Relaxed structures from a DFT study of Al on Hf's site in HfZrO4 (P-1)

They can include metastable forms and reference structures, such as a clean host or a free molecule. Learned potentials proposed many of the starting structures, and made any amorphous part.

A periodic cell (AlHf11O48Zr12, charge +1), relaxed in r2SCAN:
72
Lattice="-6.0065 5.1987 -5.2178 -6.0416 -5.2094 -5.2139 -3.3502 0.0228 10.493" pbc="T T T"
O -8.575 -0.907 -7.05
Zr -10.277 0.224 -6.727
Hf -7.32 -2.365 -6.315
Hf -7.385 2.79 -6.295
O -9.062 1.71 -5.992
O -10.925 -1.302 -5.324
O -5.917 -3.816 -5.061
O -6.277 1.313 -5.098
O -11.363 1.266 -5.043
O -8.132 -1.725 -4.463
O -8.14 3.553 -4.452
Hf -9.808 -2.84 -4.138
Hf -9.781 2.389 -4.108
Al -4.689 -2.803 -3.919
Zr -11.944 -0.258 -3.672
Zr -6.888 -0.269 -3.725
O -8.596 0.895 -3.388
O -5.32 -1.478 -2.772
O -10.466 -1.353 -2.715
O -5.34 3.834 -2.722
O -5.812 1.321 -2.467
O -10.893 1.35 -2.466
O -5.894 -3.905 -2.397
O -2.564 -0.967 -1.912
O -7.657 -0.959 -1.823
O -12.796 -0.824 -1.757
O -7.669 4.277 -1.83
Zr -9.328 0.226 -1.491
Zr -4.244 0.193 -1.511
Zr -14.621 0.122 -1.448
Hf -6.462 2.825 -1.079
Hf -6.483 -2.417 -1.038
O -2.954 1.626 -0.768
O -8.156 1.726 -0.745
O -8.142 -3.597 -0.58
O -10.056 -1.279 -0.093
O -4.934 -1.288 -0.115
O -10.531 1.301 0.117
O -5.348 1.295 0.126
O -12.392 -1.708 0.838
O -7.299 -1.653 0.811
O -7.268 3.606 0.806
Hf -9.051 -2.711 1.117
Hf -8.944 2.397 1.106
Zr -6.058 -0.19 1.524
Zr -0.86 -0.163 1.546
Zr -11.253 -0.151 1.55
O -12.966 0.965 1.826
O -7.751 0.955 1.829
O -2.555 0.965 1.888
O -7.545 -4.004 2.07
O -9.625 -1.29 2.519
O -4.456 -1.342 2.505
O -9.568 3.901 2.507
O -10.074 -3.864 2.749
O -4.907 1.381 2.747
O -10.087 1.399 2.754
O -7.442 -3.349 3.413
O -6.715 -0.771 3.459
Zr -3.349 0.247 3.737
Zr -8.497 0.256 3.748
Hf -5.562 -2.343 4.075
Hf -5.6 2.825 4.166
O -7.322 1.797 4.451
O -4.084 -1.271 5.118
O -9.192 -1.183 5.105
O -9.178 3.956 5.171
O -4.522 1.294 5.369
O -6.527 -1.888 5.89
Hf -8.058 2.402 6.359
Zr -5.273 -0.294 6.697
O -6.905 0.865 7.03

A periodic cell (AlHf11O48Zr12, charge +1), relaxed in r2SCAN:
72
Lattice="-6.0065 5.1987 -5.2178 -6.0416 -5.2094 -5.2139 -3.3502 0.0228 10.493" pbc="T T T"
O -8.559 -0.929 -7.033
Zr -10.249 0.182 -6.681
Hf -7.343 -2.34 -6.256
Hf -7.324 2.796 -6.295
O -9.026 1.69 -5.99
O -10.939 -1.306 -5.303
O -11.363 1.276 -5.053
O -6.237 1.357 -5.079
O -6.09 -3.861 -4.991
O -8.128 3.543 -4.476
O -8.152 -1.733 -4.405
Hf -9.837 -2.819 -4.11
Hf -9.774 2.375 -4.136
Al -4.898 -3.073 -3.767
Zr -12.06 -0.204 -3.663
Zr -6.879 -0.241 -3.724
O -8.588 0.902 -3.395
O -5.321 -1.532 -2.805
O -10.475 -1.337 -2.699
O -5.35 3.797 -2.7
O -5.764 1.291 -2.469
O -10.902 1.375 -2.489
O -5.881 -3.934 -2.388
O -2.556 -1.027 -1.986
O -7.597 -0.873 -1.775
O -7.663 4.294 -1.776
O -12.73 -0.785 -1.689
Zr -9.329 0.218 -1.491
Zr -4.212 0.175 -1.528
Zr -14.482 0.209 -1.384
Hf -6.448 -2.391 -1.061
Hf -6.451 2.798 -1.06
O -2.986 1.631 -0.776
O -8.2 1.774 -0.764
O -8.158 -3.459 -0.733
O -4.879 -1.274 -0.123
O -10.013 -1.229 -0.076
O -10.522 1.335 0.142
O -5.361 1.291 0.133
O -7.179 -1.71 0.842
O -7.237 3.516 0.833
O -12.341 -1.727 0.865
Hf -8.89 -2.734 1.141
Hf -8.926 2.397 1.143
Zr -6.007 -0.177 1.539
Zr -11.203 -0.174 1.567
Zr -0.894 -0.224 1.551
O -7.752 0.899 1.803
O -7.761 -4.263 1.921
O -12.977 0.871 1.888
O -2.59 0.926 1.868
O -9.583 -1.331 2.518
O -4.375 -1.325 2.513
O -9.481 3.906 2.602
O -10.076 -3.848 2.844
O -10.06 1.388 2.766
O -4.904 1.383 2.77
O -6.673 -0.789 3.46
Zr -3.317 0.282 3.745
Zr -8.452 0.255 3.753
Hf -5.444 -2.341 4.046
Hf -5.54 2.856 4.183
O -7.232 -3.282 4.302
O -7.279 1.809 4.438
O -9.304 -1.087 5.07
O -9.123 3.972 5.191
O -4.196 -1.216 5.263
O -4.429 1.371 5.399
O -7.047 -2.384 5.49
Hf -8.016 2.404 6.362
Zr -5.001 -0.033 6.883
O -6.846 0.815 6.989

A periodic cell (AlHf11O48Zr12, charge +1), relaxed in HSE06:
72
Lattice="-6.0065 5.1987 -5.2178 -6.0416 -5.2094 -5.2139 -3.3502 0.0228 10.493" pbc="T T T"
O -10.556 1.254 -8.436
O -8.541 -0.829 -7.148
Zr -10.226 0.119 -6.57
Hf -7.359 -2.443 -6.296
Hf -7.344 2.797 -6.317
O -9.042 1.667 -6.008
O -10.935 -1.306 -5.279
O -6.379 -3.908 -5.123
O -6.218 1.265 -5.104
O -11.356 1.25 -5.034
O -8.159 -1.659 -4.489
O -8.093 3.478 -4.447
Hf -9.822 -2.837 -4.102
Hf -9.803 2.382 -4.099
Zr -6.902 -0.245 -3.707
Zr -12.059 -0.231 -3.622
O -8.616 0.895 -3.373
O -5.379 -1.455 -2.822
O -10.47 -1.353 -2.684
O -5.3 3.831 -2.7
O -5.801 1.31 -2.484
O -5.776 -4.005 -2.415
O -10.932 1.348 -2.422
O -7.649 -0.9 -1.816
O -2.515 -0.888 -1.813
O -7.635 4.284 -1.839
O -12.788 -0.88 -1.747
Zr -9.349 0.232 -1.502
Zr -4.215 0.213 -1.531
Zr -14.496 0.274 -1.392
Hf -6.447 -2.335 -1.069
Hf -6.461 2.798 -1.079
O -8.093 -3.548 -0.755
O -8.172 1.712 -0.751
O -3.07 1.743 -0.812
O -9.972 -1.301 -0.082
O -4.885 -1.272 -0.131
O -5.352 1.265 0.145
O -10.501 1.238 0.187
O -7.208 -1.69 0.784
O -12.344 -1.621 0.831
O -7.222 3.517 0.807
Hf -8.88 -2.871 1.108
Hf -8.915 2.406 1.132
Zr -10.96 -0.312 1.532
Zr -6.011 -0.213 1.548
Zr -0.878 -0.242 1.464
O -2.567 0.907 1.833
O -7.694 -4.26 1.949
O -7.722 0.91 1.87
O -9.532 -1.372 2.515
O -4.445 -1.336 2.503
O -9.564 3.852 2.544
O -10.048 -3.859 2.765
O -10.066 1.319 2.765
O -4.897 1.345 2.759
O -6.767 -0.901 3.438
Zr -3.317 0.204 3.71
Zr -8.433 0.261 3.756
Hf -5.601 -2.394 4.202
Hf -5.543 2.829 4.166
O -7.24 1.733 4.49
O -7.328 -3.453 4.654
O -9.1 -1.266 5.13
O -4.031 -1.29 5.135
O -9.112 3.95 5.16
O -4.418 1.268 5.364
Al -8.024 -2.429 6.106
O -6.368 -1.696 6.084
Hf -8.009 2.412 6.374
Zr -5.13 -0.225 6.785
O -6.817 0.923 7.085

A periodic cell (AlHf11O48Zr12, charge -1), relaxed in HSE06:
72
Lattice="-6.0065 5.1987 -5.2178 -6.0416 -5.2094 -5.2139 -3.3502 0.0228 10.493" pbc="T T T"
O -8.575 -0.879 -7.055
Zr -10.282 0.267 -6.733
Hf -7.34 -2.377 -6.291
Hf -7.337 2.824 -6.292
O -9.046 1.72 -5.984
O -10.944 -1.265 -5.324
O -6.245 1.257 -5.093
O -6.171 -3.848 -5
O -11.348 1.291 -5.013
O -8.133 -1.703 -4.445
O -8.076 3.506 -4.418
Hf -9.837 -2.819 -4.12
Hf -9.761 2.378 -4.091
Zr -6.859 -0.304 -3.693
Zr -12.052 -0.21 -3.665
O -8.587 0.874 -3.37
O -5.334 -1.549 -2.813
O -10.477 -1.345 -2.707
O -5.338 3.806 -2.723
O -5.801 1.283 -2.469
O -10.91 1.342 -2.43
O -5.989 -4.057 -2.27
O -12.782 -0.859 -1.762
O -7.629 -0.915 -1.808
O -2.522 -0.895 -1.821
O -7.696 4.26 -1.807
Zr -9.34 0.212 -1.488
Zr -4.223 0.196 -1.508
Zr -14.482 0.278 -1.42
Hf -6.455 -2.436 -1.088
Hf -6.459 2.819 -1.078
O -3.025 1.698 -0.787
O -8.225 -3.475 -0.745
O -8.162 1.701 -0.747
O -10.054 -1.253 -0.084
O -4.905 -1.27 -0.124
O -5.353 1.274 0.138
O -10.493 1.295 0.169
O -12.381 -1.693 0.837
O -7.234 -1.713 0.816
O -7.208 3.499 0.821
Hf -8.959 -2.794 1.136
Hf -8.927 2.398 1.135
Zr -6.036 -0.23 1.527
Zr -0.843 -0.156 1.544
Zr -11.258 -0.148 1.566
O -7.735 0.902 1.848
O -2.605 0.905 1.833
O -12.988 1.004 1.848
O -7.75 -4.287 1.872
O -9.62 -1.309 2.525
O -4.461 -1.338 2.504
O -9.566 3.878 2.537
O -10.059 -3.841 2.82
O -10.057 1.368 2.782
O -4.92 1.355 2.758
O -6.765 -0.867 3.423
Zr -8.481 0.23 3.742
Zr -3.336 0.231 3.723
Hf -5.576 -2.366 4.171
Hf -5.561 2.834 4.169
O -7.287 -3.429 4.488
O -7.286 1.743 4.462
O -9.097 -1.259 5.133
O -4.014 -1.256 5.134
O -9.12 3.981 5.154
O -4.492 1.286 5.398
O -6.367 -1.694 6.041
Al -7.919 -2.719 6.17
Hf -8.041 2.388 6.361
Zr -5.157 -0.24 6.772
O -6.848 0.901 7.089

A periodic cell (AlHf11O48Zr12, net moment 1 μB), relaxed in HSE06:
72
Lattice="-6.0065 5.1987 -5.2178 -6.0416 -5.2094 -5.2139 -3.3502 0.0228 10.493" pbc="T T T"
O -8.569 -0.876 -7.092
Zr -10.309 0.201 -6.644
Hf -7.367 -2.385 -6.294
Hf -7.344 2.825 -6.295
O -9.065 1.707 -6.037
O -10.946 -1.282 -5.3
O -6.236 1.271 -5.095
O -6.176 -3.821 -4.977
O -11.345 1.269 -4.998
O -8.149 -1.687 -4.463
O -8.087 3.5 -4.433
Hf -9.836 -2.834 -4.104
Hf -9.772 2.39 -4.097
Zr -6.882 -0.285 -3.697
Zr -12.058 -0.223 -3.635
O -8.6 0.883 -3.379
O -5.362 -1.552 -2.852
O -10.475 -1.356 -2.689
O -5.311 3.823 -2.71
O -5.802 1.292 -2.474
O -10.913 1.341 -2.423
O -5.94 -4.086 -2.256
O -12.787 -0.868 -1.756
O -7.635 -0.925 -1.818
O -2.529 -0.894 -1.826
O -7.697 4.243 -1.819
Zr -9.337 0.217 -1.498
Zr -4.222 0.202 -1.511
Zr -14.486 0.272 -1.409
Hf -6.449 -2.442 -1.107
Hf -6.47 2.804 -1.074
O -3.03 1.693 -0.777
O -8.2 -3.509 -0.739
O -8.162 1.694 -0.743
O -10.027 -1.269 -0.068
O -4.907 -1.283 -0.148
O -5.352 1.269 0.143
O -10.493 1.271 0.175
O -7.224 -1.722 0.804
O -12.394 -1.616 0.833
O -7.214 3.498 0.817
Hf -8.922 -2.834 1.13
Hf -8.928 2.401 1.135
Zr -6.039 -0.234 1.521
Zr -11.097 -0.233 1.553
Zr -0.85 -0.162 1.553
O -2.591 0.911 1.848
O -12.986 1.135 1.817
O -7.741 -4.296 1.893
O -7.738 0.902 1.853
O -9.591 -1.333 2.518
O -4.466 -1.34 2.493
O -9.572 3.864 2.544
O -10.06 -3.851 2.83
O -10.07 1.35 2.775
O -4.918 1.352 2.766
O -6.764 -0.87 3.428
Zr -3.342 0.219 3.724
Zr -8.455 0.257 3.744
Hf -5.584 -2.379 4.174
Hf -5.556 2.836 4.171
O -7.314 -3.413 4.5
O -7.271 1.752 4.48
O -4.031 -1.267 5.139
O -9.105 -1.246 5.117
O -9.131 3.993 5.166
O -4.482 1.288 5.4
O -6.389 -1.689 6.045
Al -8.02 -2.568 6.082
Hf -8.036 2.405 6.369
Zr -5.16 -0.235 6.782
O -6.839 0.925 7.09

A periodic cell (AlHf11O48Zr12, charge +1), relaxed in DD-RSH-CAM:
72
Lattice="-6.0065 5.1987 -5.2178 -6.0416 -5.2094 -5.2139 -3.3502 0.0228 10.493" pbc="T T T"
O -10.56 1.286 -8.413
O -8.552 -0.842 -7.163
Zr -10.218 0.118 -6.575
Hf -7.357 -2.453 -6.295
Hf -7.345 2.797 -6.316
O -9.029 1.651 -5.989
O -10.941 -1.308 -5.292
O -6.375 -3.913 -5.123
O -6.203 1.262 -5.097
O -11.338 1.249 -5.03
O -8.163 -1.646 -4.507
O -8.105 3.496 -4.465
Hf -9.818 -2.837 -4.101
Hf -9.799 2.383 -4.097
Zr -6.907 -0.245 -3.708
Zr -12.064 -0.228 -3.625
O -8.603 0.915 -3.35
O -5.4 -1.451 -2.837
O -10.486 -1.349 -2.694
O -5.316 3.833 -2.71
O -5.787 1.308 -2.474
O -5.763 -4.001 -2.416
O -10.92 1.347 -2.412
O -7.649 4.267 -1.856
O -12.798 -0.891 -1.762
O -7.667 -0.916 -1.838
O -2.528 -0.907 -1.834
Zr -9.347 0.234 -1.502
Zr -4.209 0.215 -1.527
Zr -14.492 0.276 -1.39
Hf -6.458 -2.333 -1.073
Hf -6.466 2.798 -1.077
O -3.056 1.721 -0.791
O -8.086 -3.565 -0.737
O -8.161 1.693 -0.733
O -9.984 -1.297 -0.085
O -4.9 -1.273 -0.144
O -10.491 1.238 0.197
O -5.338 1.267 0.154
O -7.216 -1.674 0.766
O -12.347 -1.619 0.818
O -7.229 3.534 0.792
Hf -8.873 -2.87 1.109
Hf -8.91 2.404 1.133
Zr -10.96 -0.318 1.534
Zr -6.016 -0.211 1.545
Zr -0.885 -0.241 1.465
O -7.707 0.927 1.891
O -2.554 0.923 1.854
O -7.677 -4.242 1.969
O -9.543 -1.375 2.512
O -4.458 -1.33 2.491
O -9.585 3.844 2.533
O -10.031 -3.869 2.771
O -10.046 1.313 2.776
O -4.881 1.344 2.769
O -6.774 -0.913 3.416
Zr -3.314 0.201 3.711
Zr -8.423 0.258 3.757
Hf -5.612 -2.392 4.202
Hf -5.545 2.83 4.167
O -7.228 1.716 4.508
O -7.335 -3.454 4.668
O -9.106 -1.276 5.125
O -4.047 -1.296 5.13
O -9.122 3.95 5.154
O -4.402 1.265 5.37
Al -8.025 -2.419 6.106
O -6.387 -1.669 6.061
Hf -8.004 2.411 6.375
Zr -5.135 -0.225 6.783
O -6.803 0.942 7.11

A periodic cell (AlHf11O48Zr12, charge -1), relaxed in DD-RSH-CAM:
72
Lattice="-6.0065 5.1987 -5.2178 -6.0416 -5.2094 -5.2139 -3.3502 0.0228 10.493" pbc="T T T"
O -8.585 -0.892 -7.075
Zr -10.274 0.264 -6.732
Hf -7.34 -2.375 -6.297
Hf -7.343 2.829 -6.293
O -9.037 1.706 -5.966
O -10.956 -1.267 -5.333
O -6.23 1.262 -5.084
O -6.152 -3.842 -4.985
O -11.336 1.293 -5.004
O -8.139 -1.684 -4.467
O -8.093 3.529 -4.441
Hf -9.83 -2.819 -4.117
Hf -9.756 2.379 -4.086
Zr -6.858 -0.307 -3.694
Zr -12.06 -0.21 -3.665
O -8.573 0.892 -3.351
O -5.35 -1.562 -2.834
O -10.492 -1.343 -2.718
O -5.357 3.8 -2.732
O -5.784 1.272 -2.459
O -10.895 1.338 -2.419
O -5.984 -4.076 -2.25
O -12.796 -0.878 -1.784
O -7.646 -0.941 -1.836
O -2.535 -0.909 -1.842
O -7.708 4.243 -1.828
Zr -9.333 0.216 -1.491
Zr -4.21 0.204 -1.503
Zr -14.474 0.279 -1.416
Hf -6.461 -2.438 -1.094
Hf -6.463 2.817 -1.08
O -3.009 1.682 -0.761
O -8.212 -3.502 -0.721
O -8.149 1.68 -0.725
O -10.062 -1.256 -0.099
O -4.92 -1.268 -0.142
O -10.485 1.297 0.183
O -5.338 1.278 0.151
O -12.392 -1.67 0.815
O -7.247 -1.69 0.79
O -7.224 3.522 0.795
Hf -8.953 -2.795 1.139
Hf -8.922 2.396 1.137
Zr -6.043 -0.229 1.526
Zr -0.844 -0.156 1.546
Zr -11.263 -0.149 1.569
O -7.73 -4.262 1.898
O -7.72 0.924 1.87
O -2.587 0.926 1.858
O -12.984 1.018 1.863
O -9.63 -1.306 2.516
O -4.479 -1.335 2.492
O -9.588 3.877 2.522
O -10.038 -3.84 2.835
O -10.044 1.368 2.792
O -4.903 1.355 2.77
O -6.783 -0.889 3.4
Zr -8.475 0.234 3.74
Zr -3.333 0.229 3.723
Hf -5.588 -2.37 4.168
Hf -5.567 2.835 4.167
O -7.281 -3.444 4.516
O -7.271 1.722 4.486
O -9.114 -1.254 5.116
O -4.037 -1.258 5.126
O -9.132 3.983 5.145
O -4.479 1.289 5.409
O -6.389 -1.681 6.022
Al -7.91 -2.726 6.167
Hf -8.033 2.39 6.364
Zr -5.168 -0.24 6.771
O -6.83 0.923 7.111

A periodic cell (AlHf11O48Zr12, net moment 1 μB), relaxed in DD-RSH-CAM:
72
Lattice="-6.0065 5.1987 -5.2178 -6.0416 -5.2094 -5.2139 -3.3502 0.0228 10.493" pbc="T T T"
O -8.578 -0.89 -7.11
Zr -10.308 0.195 -6.636
Hf -7.373 -2.386 -6.297
Hf -7.349 2.825 -6.295
O -9.059 1.691 -6.023
O -10.957 -1.288 -5.305
O -6.222 1.273 -5.087
O -6.165 -3.822 -4.968
O -11.333 1.265 -4.988
O -8.156 -1.67 -4.479
O -8.098 3.52 -4.451
Hf -9.829 -2.835 -4.098
Hf -9.77 2.391 -4.097
Zr -6.888 -0.282 -3.697
Zr -12.066 -0.225 -3.635
O -8.589 0.9 -3.36
O -5.375 -1.548 -2.865
O -10.49 -1.353 -2.695
O -5.325 3.821 -2.713
O -5.788 1.287 -2.464
O -10.899 1.337 -2.412
O -5.934 -4.096 -2.239
O -12.802 -0.891 -1.774
O -7.648 -0.942 -1.841
O -2.544 -0.912 -1.846
O -7.705 4.225 -1.837
Zr -9.332 0.216 -1.497
Zr -4.215 0.205 -1.506
Zr -14.481 0.276 -1.402
Hf -6.453 -2.444 -1.111
Hf -6.477 2.798 -1.071
O -3.016 1.676 -0.751
O -8.189 -3.529 -0.719
O -8.152 1.673 -0.723
O -4.919 -1.283 -0.156
O -10.037 -1.273 -0.076
O -10.482 1.271 0.186
O -5.337 1.269 0.156
O -7.234 -1.707 0.781
O -12.398 -1.603 0.815
O -7.228 3.517 0.797
Hf -8.914 -2.838 1.132
Hf -8.926 2.403 1.136
Zr -6.046 -0.237 1.52
Zr -11.096 -0.238 1.553
Zr -0.85 -0.158 1.555
O -12.983 1.139 1.834
O -7.724 -4.279 1.917
O -7.724 0.924 1.876
O -2.577 0.927 1.871
O -9.6 -1.331 2.509
O -4.481 -1.34 2.486
O -9.592 3.866 2.535
O -10.041 -3.849 2.841
O -10.056 1.346 2.784
O -4.9 1.347 2.776
O -6.783 -0.891 3.401
Zr -3.334 0.215 3.727
Zr -8.449 0.259 3.747
Hf -5.592 -2.377 4.173
Hf -5.556 2.832 4.173
O -7.302 -3.431 4.527
O -7.255 1.729 4.505
O -4.043 -1.272 5.13
O -9.122 -1.246 5.103
O -9.14 3.989 5.159
O -4.468 1.286 5.412
O -6.411 -1.655 6.015
Al -8.024 -2.549 6.069
Hf -8.029 2.404 6.373
Zr -5.169 -0.235 6.778
O -6.82 0.948 7.12
